Relaxed structures: Im-3m Na(100) on Cmc21 Mg2PN3(100)

6 cells of Na(100) on 4 of Mg2PN3(100), with [021] along [001]; the film is strained by +4.6% and −3.8% in the plane and −0.3% along its normal. The learned potential PET-MAD placed the film on the substrate, for up to three pairs of terminations. DFT then relaxed up to 6 Å on each side of the interface, with the rest of the substrate held and the rest of the film rigid, and the same atoms of each slab alone.

The interface (Mg64N96Na36P32), relaxed in r2SCAN+rVV10:
228
Lattice="-9.3732 0 0 -4.6866 -11.2738 0 0 0 43.2" pbc="T T F"
Mg -11.679 -9.377 6.719
Mg -6.992 -9.377 6.719
Mg -9.336 -7.53 6.72
Mg -4.649 -7.53 6.72
Mg -6.992 -3.74 6.719
Mg -2.306 -3.74 6.719
Mg -9.336 -1.893 6.72
Mg -4.649 -1.893 6.72
N -9.588 -9.544 6.823
N -4.902 -9.544 6.823
N -11.931 -7.364 6.825
N -7.245 -7.364 6.825
N -9.589 -3.907 6.823
N -4.902 -3.907 6.823
N -7.245 -1.728 6.825
N -2.558 -1.728 6.825
N -12.289 -10.659 8.214
N -7.603 -10.659 8.214
P -9.27 -10.34 8.19
P -4.583 -10.34 8.19
P -11.613 -6.568 8.192
P -6.926 -6.568 8.192
N -9.947 -6.249 8.215
N -5.26 -6.249 8.215
N -7.603 -5.022 8.214
N -2.916 -5.022 8.214
P -9.27 -4.704 8.19
P -4.583 -4.704 8.19
P -6.926 -0.931 8.192
P -2.24 -0.931 8.192
N -5.26 -0.612 8.215
N -0.573 -0.612 8.215
N -9.604 -9.561 9.579
N -4.918 -9.561 9.579
N -11.948 -7.349 9.58
N -7.262 -7.349 9.58
N -9.604 -3.924 9.579
N -4.918 -3.924 9.579
N -7.262 -1.712 9.58
N -2.575 -1.712 9.58
Mg -11.725 -9.398 9.808
Mg -7.039 -9.398 9.808
Mg -9.382 -7.513 9.806
Mg -4.696 -7.513 9.806
Mg -7.039 -3.761 9.808
Mg -2.352 -3.761 9.808
Mg -9.382 -1.876 9.806
Mg -4.696 -1.876 9.806
Mg -9.38 -10.338 11.481
Mg -4.694 -10.338 11.481
Mg -11.724 -6.573 11.481
Mg -7.037 -6.573 11.481
Mg -9.38 -4.701 11.481
Mg -4.694 -4.701 11.481
Mg -7.037 -0.936 11.481
Mg -2.35 -0.936 11.481
N -11.953 -10.164 11.704
N -7.266 -10.164 11.704
N -9.61 -6.747 11.704
N -4.923 -6.747 11.704
N -7.266 -4.527 11.704
N -2.58 -4.527 11.704
N -9.61 -1.11 11.704
N -4.923 -1.11 11.704
P -11.616 -9.368 13.067
P -6.929 -9.368 13.067
N -9.953 -9.075 13.067
N -5.267 -9.075 13.067
N -12.296 -7.836 13.067
N -7.61 -7.836 13.067
P -9.273 -7.542 13.067
P -4.586 -7.542 13.067
P -6.929 -3.732 13.067
P -2.243 -3.732 13.067
N -9.953 -3.438 13.067
N -5.267 -3.438 13.067
N -7.61 -2.199 13.067
N -2.923 -2.199 13.067
P -9.273 -1.905 13.067
P -4.586 -1.905 13.067
N -11.953 -10.164 14.43
N -7.266 -10.164 14.43
N -9.61 -6.747 14.43
N -4.923 -6.747 14.43
N -7.266 -4.527 14.43
N -2.58 -4.527 14.43
N -9.61 -1.11 14.43
N -4.923 -1.11 14.43
Mg -9.38 -10.338 14.652
Mg -4.694 -10.338 14.652
Mg -11.724 -6.573 14.652
Mg -7.037 -6.573 14.652
Mg -9.38 -4.701 14.652
Mg -4.694 -4.701 14.652
Mg -7.037 -0.936 14.652
Mg -2.35 -0.936 14.652
Mg -11.724 -9.392 16.331
Mg -7.037 -9.392 16.331
Mg -9.38 -7.519 16.331
Mg -4.694 -7.519 16.331
Mg -7.037 -3.755 16.331
Mg -2.35 -3.755 16.331
Mg -9.38 -1.882 16.331
Mg -4.694 -1.882 16.331
N -9.61 -9.565 16.553
N -4.923 -9.565 16.553
N -11.953 -7.346 16.553
N -7.266 -7.346 16.553
N -9.61 -3.928 16.553
N -4.923 -3.928 16.553
N -7.266 -1.709 16.553
N -2.58 -1.709 16.553
N -12.296 -10.654 17.916
N -7.61 -10.654 17.916
P -9.273 -10.361 17.916
P -4.586 -10.361 17.916
P -11.616 -6.55 17.916
P -6.929 -6.55 17.916
N -9.953 -6.257 17.916
N -5.267 -6.257 17.916
N -7.61 -5.017 17.916
N -2.923 -5.017 17.916
P -9.273 -4.724 17.916
P -4.586 -4.724 17.916
P -6.929 -0.913 17.916
P -2.243 -0.913 17.916
N -5.267 -0.62 17.916
N -0.58 -0.62 17.916
N -9.61 -9.565 19.279
N -4.923 -9.565 19.279
N -11.953 -7.346 19.279
N -7.266 -7.346 19.279
N -9.61 -3.928 19.279
N -4.923 -3.928 19.279
N -7.266 -1.709 19.279
N -2.58 -1.709 19.279
Mg -11.731 -9.395 19.509
Mg -7.036 -9.39 19.499
Mg -9.389 -7.514 19.515
Mg -4.693 -7.521 19.5
Mg -7.036 -3.753 19.499
Mg -2.36 -3.759 19.511
Mg -9.385 -1.879 19.507
Mg -4.697 -1.884 19.505
Mg -9.364 -10.344 21.172
Mg -4.714 -10.329 21.189
Mg -11.738 -6.574 21.191
Mg -7.029 -6.578 21.177
Mg -9.363 -4.695 21.174
Mg -4.719 -4.703 21.191
Mg -7.041 -0.933 21.182
Mg -2.355 -0.945 21.184
N -11.967 -10.163 21.414
N -7.245 -10.163 21.399
N -4.913 -6.766 21.404
N -9.614 -6.73 21.428
N -7.244 -4.527 21.399
N -2.602 -4.527 21.417
N -9.612 -1.1 21.407
N -4.92 -1.122 21.416
N -9.941 -9.075 22.739
N -9.949 -3.427 22.74
P -11.602 -9.375 22.782
P -6.932 -9.375 22.784
N -5.26 -9.085 22.805
N -12.29 -7.839 22.792
N -7.597 -7.831 22.757
P -9.262 -7.54 22.791
P -4.587 -7.54 22.792
P -6.942 -3.74 22.789
P -2.235 -3.737 22.783
N -5.266 -3.459 22.804
N -7.605 -2.193 22.76
N -2.922 -2.204 22.786
P -9.27 -1.891 22.779
P -4.592 -1.915 22.795
N -7.311 -10.166 24.138
N -4.929 -6.727 24.148
N -7.335 -4.522 24.142
N -11.876 -10.175 24.171
N -9.569 -6.778 24.193
N -2.5 -4.544 24.173
N -9.59 -1.1 24.163
N -4.926 -1.127 24.166
Mg -9.409 -10.366 24.284
Mg -4.612 -10.335 24.347
Mg -11.668 -6.598 24.337
Mg -7.047 -6.541 24.308
Mg -9.443 -4.715 24.287
Mg -4.615 -4.711 24.348
Mg -7.04 -0.957 24.337
Mg -2.333 -0.909 24.306
Na -7.099 -9.453 26.358
Na -4.637 -7.264 26.44
Na -7.286 -3.974 26.416
Na -4.725 -1.835 26.407
Na -11.59 -9.757 26.59
Na -9.628 -1.456 26.615
Na -9.437 -7.061 26.773
Na -2.39 -4.205 26.788
Na -8.146 -11.262 28.698
Na -4.638 -9.671 28.849
Na -5.717 -5.37 28.757
Na -7.073 -1.504 28.837
Na -12.036 -6.648 29.802
Na -8.996 -4.538 29.776
Na -7.407 -8.105 30.109
Na -10.795 -9.989 30.442
Na -4.26 -2.849 30.375
Na -0.793 -1.165 30.505
Na -8.129 -11.207 32.516
Na -4.224 -9.328 32.516
Na -9.692 -7.449 32.516
Na -5.786 -5.57 32.516
Na -1.881 -3.691 32.516
Na -7.348 -1.812 32.516
Na -10.861 -10.264 34.565
Na -6.955 -8.384 34.565
Na -3.05 -6.505 34.565
Na -8.518 -4.627 34.565
Na -4.612 -2.748 34.565
Na -0.707 -0.869 34.565
Na -8.124 -11.205 36.711
Na -4.219 -9.326 36.711
Na -9.687 -7.447 36.711
Na -5.781 -5.568 36.711
Na -1.875 -3.689 36.711
Na -7.343 -1.81 36.711

The strained slab of Im-3m Na(100) alone (Na36), relaxed in r2SCAN+rVV10:
36
Lattice="-9.3732 0 0 -4.6866 -11.2738 0 0 0 24" pbc="T T F"
Na -10.852 -10.247 6.767
Na -6.939 -8.378 6.795
Na -3.037 -6.493 6.776
Na -8.507 -4.617 6.807
Na -4.593 -2.736 6.775
Na -0.694 -0.863 6.796
Na -8.127 -11.185 8.927
Na -4.202 -9.307 8.927
Na -9.682 -7.438 8.926
Na -5.766 -5.559 8.929
Na -1.882 -3.681 8.935
Na -7.323 -1.785 8.928
Na -10.852 -10.253 10.986
Na -6.948 -8.378 10.973
Na -3.04 -6.502 10.984
Na -8.511 -4.614 10.961
Na -4.606 -2.74 10.977
Na -0.697 -0.861 10.97
Na -8.118 -11.195 13.038
Na -4.212 -9.316 13.038
Na -9.68 -7.437 13.038
Na -5.774 -5.558 13.038
Na -1.869 -3.679 13.038
Na -7.337 -1.8 13.038
Na -10.849 -10.252 15.087
Na -6.944 -8.373 15.087
Na -3.038 -6.494 15.087
Na -8.506 -4.615 15.087
Na -4.6 -2.736 15.087
Na -0.695 -0.857 15.087
Na -8.113 -11.193 17.233
Na -4.207 -9.314 17.233
Na -9.675 -7.435 17.233
Na -5.769 -5.556 17.233
Na -1.864 -3.678 17.233
Na -7.331 -1.798 17.233
